Relaxed surfaces of Al2BeO4 (Pnma)

Miller indices refer to the conventional cell with roughly a = 9.4 Å, b = 5.5 Å, c = 4.4 Å. A slab's termination, or an adsorbate's site, needn't be the most stable one. Unless it was free, the lattice is the bulk crystal's, which may come from another functional.

A (121) slab with OH added as an adsorbate (32 Al, 16 Be, 1 H and 65 O atoms, net moment 1 μB), relaxed in r2SCAN with the first 56 atoms held:
114
Lattice="10.3911 0 0 -3.7641 9.696 0 0 0 23.175" pbc="T T F"
O 1.094 6.921 5.628
O 1.053 1.092 5.95
O -0.896 3.265 6.109
O -1.285 6.063 6.219
Be -0.198 7.198 6.404
O 7.11 1.609 6.53
O 5.708 6.392 6.455
Be 0.151 2.17 6.561
O 6.951 4.254 6.735
Al 7.445 5.935 6.71
Be 5.602 1.628 6.8
Al 2.186 6.374 6.812
Al -0.224 4.71 6.933
O 5.155 9.141 6.899
Al 1.825 0.087 7.036
Al 5.225 4.708 6.977
Al 3.391 9.576 7.023
O 5.297 0.162 7.149
O 3.331 4.919 7.144
O 4.729 2.882 7.241
Be 5.004 7.622 7.204
Al 8.113 2.895 7.321
O 3.269 7.668 7.322
O -0.825 8.379 7.444
O 1.113 3.285 7.556
Al 2.861 2.979 7.682
O 0.855 5.9 7.903
O 2.849 1.184 8.057
O 9.503 1.749 8.166
O -1.213 4.271 8.405
O 7.586 6.487 8.402
O -2.932 9.36 8.517
Al 0.511 9.578 8.631
Al 5.611 9.67 8.637
O 5.269 4.935 8.82
O 7.45 0.029 8.852
Be 3.638 5.016 8.871
O 5.201 7.65 8.949
O 7.066 2.732 9.086
Al -0.008 3.044 9.127
Al -1.854 7.929 9.14
Al 5.254 3.094 9.214
Be -1.834 5.419 9.238
Al 3.37 7.95 9.214
Be 1.883 0.725 9.345
O 3.358 3.487 9.367
O 1.448 8.165 9.43
Be 6.818 1.216 9.621
O 5.116 1.268 9.598
O 2.955 6.163 9.629
Al 0.973 6.214 9.718
Al 6.201 6.306 9.74
O -0.833 6.553 9.9
O -0.941 9.317 10.022
O 1.169 1.897 10.058
O 0.921 4.396 10.195
O 7.585 5.09 10.478
O 7.337 7.589 10.631
O 9.455 0.132 10.659
O -1.057 2.941 10.76
Al 2.302 3.17 10.949
O 5.551 3.322 11.045
Al 7.531 3.269 10.956
O 3.404 8.214 11.094
Be 1.705 8.257 11.064
O 7.054 1.316 11.239
O 5.16 6.016 11.319
Be 6.651 8.762 11.405
Al 5.152 1.522 11.453
Al -0.053 1.562 11.495
Be -0.028 4.054 11.46
Al -1.866 6.435 11.517
Al 3.265 6.383 11.463
O 1.449 6.733 11.602
O 3.315 1.806 11.724
O 3.246 4.541 11.846
Be 4.879 4.473 11.815
O 1.05 9.435 11.825
Al -0.867 9.526 12.007
O 1.061 0.154 12.142
Al 4.259 9.634 12.082
O -0.671 5.226 12.25
O 0.919 2.975 12.273
O -1.038 7.749 12.512
O 7.622 3.614 12.771
O 5.737 8.345 12.764
Al 5.637 6.529 13.004
O 9.215 1.149 13.097
O 7.4 6.218 13.14
O 5.249 1.784 13.332
Al 0.478 6.46 13.373
O 3.763 6.579 13.43
Be 3.566 1.852 13.454
O 5.18 4.573 13.521
O 3.203 9.299 13.54
Al 1.365 9.56 13.645
Al 0.156 0.029 13.722
Al 3.247 4.723 13.692
Al -1.641 4.777 13.727
O 3.361 0.317 13.802
Al 6.29 3.114 13.855
Be -1.891 7.306 13.909
Be 2.915 7.831 13.874
O 1.522 5.058 13.977
Al 1.058 3.234 14.077
O 1.406 7.818 14.136
Be 8.646 2.313 14.211
O 2.915 3.051 14.222
O -0.679 3.442 14.416
O -0.95 6.231 14.536
O -2.912 8.332 14.611
O 0.921 1.38 14.688
H 1.803 1.06 14.942
O 7.36 2.507 15.026

A (121) slab with OH added as an adsorbate (32 Al, 16 Be, 1 H and 65 O atoms, net moment 1 μB), relaxed in r2SCAN with the first 56 atoms held:
114
Lattice="10.3911 0 0 -3.7641 9.696 0 0 0 23.175" pbc="T T F"
O 1.094 6.921 5.628
O 1.053 1.092 5.95
O -0.896 3.265 6.109
O -1.285 6.063 6.219
Be -0.198 7.198 6.404
O 7.11 1.609 6.53
O 5.708 6.392 6.455
Be 0.151 2.17 6.561
O 6.951 4.254 6.735
Al 7.445 5.935 6.71
Be 5.602 1.628 6.8
Al 2.186 6.374 6.812
Al -0.224 4.71 6.933
O 5.155 9.141 6.899
Al 1.825 0.087 7.036
Al 5.225 4.708 6.977
Al 3.391 9.576 7.023
O 5.297 0.162 7.149
O 3.331 4.919 7.144
O 4.729 2.882 7.241
Be 5.004 7.622 7.204
Al 8.113 2.895 7.321
O 3.269 7.668 7.322
O -0.825 8.379 7.444
O 1.113 3.285 7.556
Al 2.861 2.979 7.682
O 0.855 5.9 7.903
O 2.849 1.184 8.057
O 9.503 1.749 8.166
O -1.213 4.271 8.405
O 7.586 6.487 8.402
O -2.932 9.36 8.517
Al 0.511 9.578 8.631
Al 5.611 9.67 8.637
O 5.269 4.935 8.82
O 7.45 0.029 8.852
Be 3.638 5.016 8.871
O 5.201 7.65 8.949
O 7.066 2.732 9.086
Al -0.008 3.044 9.127
Al -1.854 7.929 9.14
Al 5.254 3.094 9.214
Be -1.834 5.419 9.238
Al 3.37 7.95 9.214
Be 1.883 0.725 9.345
O 3.358 3.487 9.367
O 1.448 8.165 9.43
Be 6.818 1.216 9.621
O 5.116 1.268 9.598
O 2.955 6.163 9.629
Al 0.973 6.214 9.718
Al 6.201 6.306 9.74
O -0.833 6.553 9.9
O -0.941 9.317 10.022
O 1.169 1.897 10.058
O 0.921 4.396 10.195
O 7.584 5.09 10.472
O 9.482 0.115 10.613
O 7.348 7.587 10.644
O -1.053 2.941 10.744
Al 2.307 3.169 10.937
Al 7.536 3.268 10.946
O 5.546 3.319 11.042
O 3.396 8.221 11.09
Be 1.7 8.271 11.058
O 7.041 1.325 11.231
O 5.156 6.005 11.315
Be -0.045 4.048 11.429
Be 6.649 8.762 11.401
Al -0.067 1.542 11.514
Al 5.143 1.529 11.459
Al -1.874 6.41 11.532
Al 3.262 6.39 11.458
O 1.444 6.744 11.595
O 3.314 1.822 11.748
Be 4.883 4.466 11.809
O 1.044 9.446 11.832
O 3.251 4.544 11.855
Al -0.888 9.52 12.053
Al 4.25 9.663 12.055
O 1.041 0.141 12.241
O 0.929 2.99 12.264
O -0.667 5.19 12.27
O -1.001 7.712 12.538
O 7.614 3.667 12.734
O 5.678 8.315 12.727
O 9.214 1.149 12.953
Al 5.633 6.515 12.996
O 7.386 6.241 13.134
Al 0.446 6.527 13.335
O 5.265 1.804 13.374
O 3.782 6.592 13.44
Be 3.536 1.852 13.486
O 5.191 4.561 13.538
O 3.209 9.319 13.538
Al 1.366 9.582 13.649
Al 3.313 4.759 13.696
O 3.362 0.326 13.808
Al -1.603 4.65 13.769
Al 6.551 9.576 13.758
Al 6.376 3.102 13.859
O 1.588 5.194 13.94
Be -1.89 7.243 13.933
Be 2.915 7.849 13.867
Al 1.11 3.505 13.957
O 1.403 7.847 14.139
O 2.839 3.072 14.232
O -0.525 3.378 14.491
O -0.951 6.153 14.54
Be 8.897 2.108 14.642
O -2.903 8.262 14.594
O 7.496 2.665 15.069
O 9.823 0.814 15.226
H 10.035 0.608 16.137

A (121) slab (32 Al, 16 Be and 64 O atoms), relaxed in r2SCAN with the first 56 atoms held:
112
Lattice="10.3911 0 0 -3.7641 9.696 0 0 0 23.175" pbc="T T F"
O 1.094 6.921 5.628
O 1.053 1.092 5.95
O -0.896 3.265 6.109
O -1.285 6.063 6.219
Be -0.198 7.198 6.404
O 7.11 1.609 6.53
O 5.708 6.392 6.455
Be 0.151 2.17 6.561
O 6.951 4.254 6.735
Al 7.445 5.935 6.71
Be 5.602 1.628 6.8
Al 2.186 6.374 6.812
Al -0.224 4.71 6.933
O 5.155 9.141 6.899
Al 1.825 0.087 7.036
Al 5.225 4.708 6.977
Al 3.391 9.576 7.023
O 5.297 0.162 7.149
O 3.331 4.919 7.144
O 4.729 2.882 7.241
Be 5.004 7.622 7.204
Al 8.113 2.895 7.321
O 3.269 7.668 7.322
O -0.825 8.379 7.444
O 1.113 3.285 7.556
Al 2.861 2.979 7.682
O 0.855 5.9 7.903
O 2.849 1.184 8.057
O 9.503 1.749 8.166
O -1.213 4.271 8.405
O 7.586 6.487 8.402
O -2.932 9.36 8.517
Al 0.511 9.578 8.631
Al 5.611 9.67 8.637
O 5.269 4.935 8.82
O 7.45 0.029 8.852
Be 3.638 5.016 8.871
O 5.201 7.65 8.949
O 7.066 2.732 9.086
Al -0.008 3.044 9.127
Al -1.854 7.929 9.14
Al 5.254 3.094 9.214
Be -1.834 5.419 9.238
Al 3.37 7.95 9.214
Be 1.883 0.725 9.345
O 3.358 3.487 9.367
O 1.448 8.165 9.43
Be 6.818 1.216 9.621
O 5.116 1.268 9.598
O 2.955 6.163 9.629
Al 0.973 6.214 9.718
Al 6.201 6.306 9.74
O -0.833 6.553 9.9
O -0.941 9.317 10.022
O 1.169 1.897 10.058
O 0.921 4.396 10.195
O 7.589 5.085 10.479
O 7.34 7.585 10.617
O 9.45 0.166 10.653
O -1.049 2.929 10.775
Al 2.308 3.176 10.935
O 5.554 3.319 11.046
Al 7.536 3.268 10.957
O 3.393 8.214 11.077
Be 1.691 8.265 11.055
O 7.062 1.317 11.245
O 5.151 5.995 11.309
Be 6.626 8.757 11.33
Be -0.047 4.063 11.437
Al 5.14 1.532 11.461
Al -0.028 1.553 11.535
Al -1.874 6.437 11.548
Al 3.256 6.388 11.461
O 1.444 6.749 11.589
O 3.308 1.832 11.726
Be 4.872 4.466 11.806
O 1.059 9.452 11.822
O 3.24 4.547 11.856
Al -0.865 9.508 12.038
Al 4.234 9.599 12.043
O 1.051 0.122 12.157
O 0.923 2.995 12.274
O -0.669 5.211 12.27
O -0.995 7.733 12.509
O 5.66 8.298 12.617
O 7.652 3.584 12.771
Al 5.648 6.504 12.994
O 7.396 6.196 13.119
O 9.336 1.103 13.232
O 5.24 1.814 13.354
Al 0.396 6.586 13.356
O 3.781 6.599 13.436
Be 3.506 1.86 13.471
O 5.178 4.561 13.531
O 3.213 9.32 13.525
Al 6.685 9.395 13.639
Al -1.659 4.772 13.742
Al 3.284 4.774 13.699
Al 1.354 9.602 13.651
O 3.354 0.341 13.776
Al 6.324 3.107 13.865
O 1.558 5.227 13.94
Be 2.908 7.854 13.875
Al 1.064 3.547 13.965
Be -2.032 7.313 14.112
O 1.399 7.873 14.145
O 2.8 3.089 14.221
Be 8.709 2.282 14.276
O -0.598 3.42 14.456
O -0.986 6.217 14.565
O -2.938 8.387 14.725
O 7.415 2.557 15.048

A (121) slab (32 Al, 16 Be and 64 O atoms), relaxed in HSE06+D4 with the first 56 atoms held:
112
Lattice="10.3911 0 0 -3.7641 9.696 0 0 0 23.175" pbc="T T F"
O 1.094 6.921 5.628
O 1.053 1.092 5.95
O -0.896 3.265 6.109
O -1.285 6.063 6.219
Be -0.198 7.198 6.404
O 7.11 1.609 6.53
O 5.708 6.392 6.455
Be 0.151 2.17 6.561
O 6.951 4.254 6.735
Al 7.445 5.935 6.71
Be 5.602 1.628 6.8
Al 2.186 6.374 6.812
Al -0.224 4.71 6.933
O 5.155 9.141 6.899
Al 1.825 0.087 7.036
Al 5.225 4.708 6.977
Al 3.391 9.576 7.023
O 5.297 0.162 7.149
O 3.331 4.919 7.144
O 4.729 2.882 7.241
Be 5.004 7.622 7.204
Al 8.113 2.895 7.321
O 3.269 7.668 7.322
O -0.825 8.379 7.444
O 1.113 3.285 7.556
Al 2.861 2.979 7.682
O 0.855 5.9 7.903
O 2.849 1.184 8.057
O 9.503 1.749 8.166
O -1.213 4.271 8.405
O 7.586 6.487 8.402
O -2.932 9.36 8.517
Al 0.511 9.578 8.631
Al 5.611 9.67 8.637
O 5.269 4.935 8.82
O 7.45 0.029 8.852
Be 3.638 5.016 8.871
O 5.201 7.65 8.949
O 7.066 2.732 9.086
Al -0.008 3.044 9.127
Al -1.854 7.929 9.14
Al 5.254 3.094 9.214
Be -1.834 5.419 9.238
Al 3.37 7.95 9.214
Be 1.883 0.725 9.345
O 3.358 3.487 9.367
O 1.448 8.165 9.43
Be 6.818 1.216 9.621
O 5.116 1.268 9.598
O 2.955 6.163 9.629
Al 0.973 6.214 9.718
Al 6.201 6.306 9.74
O -0.833 6.553 9.9
O -0.941 9.317 10.022
O 1.169 1.897 10.058
O 0.921 4.396 10.195
O 7.588 5.087 10.463
O 9.45 0.164 10.632
O 7.339 7.584 10.604
O -1.047 2.929 10.758
Al 2.306 3.176 10.922
Al 7.539 3.27 10.928
O 5.556 3.319 11.034
Be 1.695 8.264 11.039
O 3.389 8.212 11.064
O 7.063 1.316 11.228
O 5.15 5.991 11.284
Be 6.625 8.759 11.305
Al 5.138 1.532 11.442
Be -0.047 4.056 11.419
Al 3.256 6.387 11.444
Al -0.03 1.551 11.514
Al -1.874 6.435 11.526
O 1.444 6.751 11.569
O 3.309 1.835 11.704
O 3.244 4.548 11.825
Be 4.871 4.467 11.78
O 1.058 9.451 11.792
Al -0.866 9.504 12.009
Al 4.234 9.6 12.014
O 1.048 0.118 12.123
O 0.921 2.992 12.247
O -0.665 5.211 12.235
O -1 7.732 12.485
O 5.659 8.296 12.582
O 7.658 3.588 12.731
Al 5.653 6.504 12.953
O 7.397 6.193 13.081
O 9.338 1.099 13.191
O 5.238 1.813 13.319
Al 0.4 6.582 13.312
Be 3.506 1.86 13.426
O 3.782 6.598 13.394
O 5.179 4.563 13.488
O 3.211 9.316 13.489
Al 6.685 9.391 13.597
Al 1.355 9.599 13.609
O 3.359 0.343 13.736
Al -1.655 4.772 13.698
Al 3.287 4.769 13.656
Al 6.326 3.108 13.81
Be 2.906 7.852 13.823
Al 1.067 3.552 13.926
O 1.564 5.227 13.899
Be -2.02 7.315 14.053
O 1.403 7.87 14.095
Be 8.709 2.288 14.218
O 2.801 3.089 14.175
O -0.597 3.419 14.405
O -0.984 6.214 14.516
O -2.928 8.382 14.668
O 7.42 2.561 14.987

A (121) slab with OH added as an adsorbate (32 Al, 16 Be, 1 H and 65 O atoms, net moment 1 μB), relaxed in HSE06+D4 with the first 56 atoms held:
114
Lattice="10.3911 0 0 -3.7641 9.696 0 0 0 23.175" pbc="T T F"
O 1.094 6.921 5.628
O 1.053 1.092 5.95
O -0.896 3.265 6.109
O -1.285 6.063 6.219
Be -0.198 7.198 6.404
O 7.11 1.609 6.53
O 5.708 6.392 6.455
Be 0.151 2.17 6.561
O 6.951 4.254 6.735
Al 7.445 5.935 6.71
Be 5.602 1.628 6.8
Al 2.186 6.374 6.812
Al -0.224 4.71 6.933
O 5.155 9.141 6.899
Al 1.825 0.087 7.036
Al 5.225 4.708 6.977
Al 3.391 9.576 7.023
O 5.297 0.162 7.149
O 3.331 4.919 7.144
O 4.729 2.882 7.241
Be 5.004 7.622 7.204
Al 8.113 2.895 7.321
O 3.269 7.668 7.322
O -0.825 8.379 7.444
O 1.113 3.285 7.556
Al 2.861 2.979 7.682
O 0.855 5.9 7.903
O 2.849 1.184 8.057
O 9.503 1.749 8.166
O -1.213 4.271 8.405
O 7.586 6.487 8.402
O -2.932 9.36 8.517
Al 0.511 9.578 8.631
Al 5.611 9.67 8.637
O 5.269 4.935 8.82
O 7.45 0.029 8.852
Be 3.638 5.016 8.871
O 5.201 7.65 8.949
O 7.066 2.732 9.086
Al -0.008 3.044 9.127
Al -1.854 7.929 9.14
Al 5.254 3.094 9.214
Be -1.834 5.419 9.238
Al 3.37 7.95 9.214
Be 1.883 0.725 9.345
O 3.358 3.487 9.367
O 1.448 8.165 9.43
Be 6.818 1.216 9.621
O 5.116 1.268 9.598
O 2.955 6.163 9.629
Al 0.973 6.214 9.718
Al 6.201 6.306 9.74
O -0.833 6.553 9.9
O -0.941 9.317 10.022
O 1.169 1.897 10.058
O 0.921 4.396 10.195
O 7.584 5.092 10.465
O 9.453 0.128 10.645
O 7.334 7.588 10.621
O -1.055 2.941 10.743
Al 2.3 3.17 10.935
Al 7.533 3.271 10.929
O 5.553 3.322 11.032
Be 1.707 8.255 11.047
O 3.401 8.212 11.081
O 7.054 1.316 11.222
O 5.159 6.013 11.294
Al 5.151 1.522 11.435
Be -0.029 4.049 11.441
Al 3.264 6.382 11.445
Be 6.651 8.762 11.388
Al -0.056 1.561 11.472
Al -1.868 6.432 11.497
O 1.449 6.734 11.581
O 3.316 1.807 11.702
O 3.251 4.541 11.814
Be 4.877 4.474 11.789
O 1.049 9.434 11.796
Al -0.866 9.525 11.981
O 1.059 0.151 12.112
Al 4.255 9.639 12.052
O 0.917 2.973 12.244
O -0.669 5.225 12.217
O -1.043 7.749 12.485
O 7.634 3.61 12.732
O 5.75 8.343 12.751
Al 5.641 6.524 12.965
O 9.21 1.15 13.06
O 7.402 6.227 13.111
O 5.248 1.783 13.298
Al 0.482 6.453 13.332
Be 3.571 1.849 13.41
O 3.765 6.576 13.39
O 5.183 4.574 13.476
O 3.201 9.295 13.503
Al 3.247 4.718 13.648
Al 1.364 9.556 13.604
Al 0.147 0.04 13.677
Al -1.635 4.77 13.688
O 3.366 0.319 13.767
Al 6.294 3.115 13.803
Be 2.913 7.828 13.821
O 1.526 5.053 13.933
Be -1.885 7.284 13.854
Al 1.062 3.23 14.034
O 1.409 7.814 14.087
Be 8.636 2.33 14.161
O 2.916 3.049 14.174
O -0.671 3.438 14.368
O -0.948 6.226 14.492
O 0.932 1.372 14.637
O -2.914 8.328 14.58
H 1.825 1.056 14.852
O 7.36 2.527 14.978
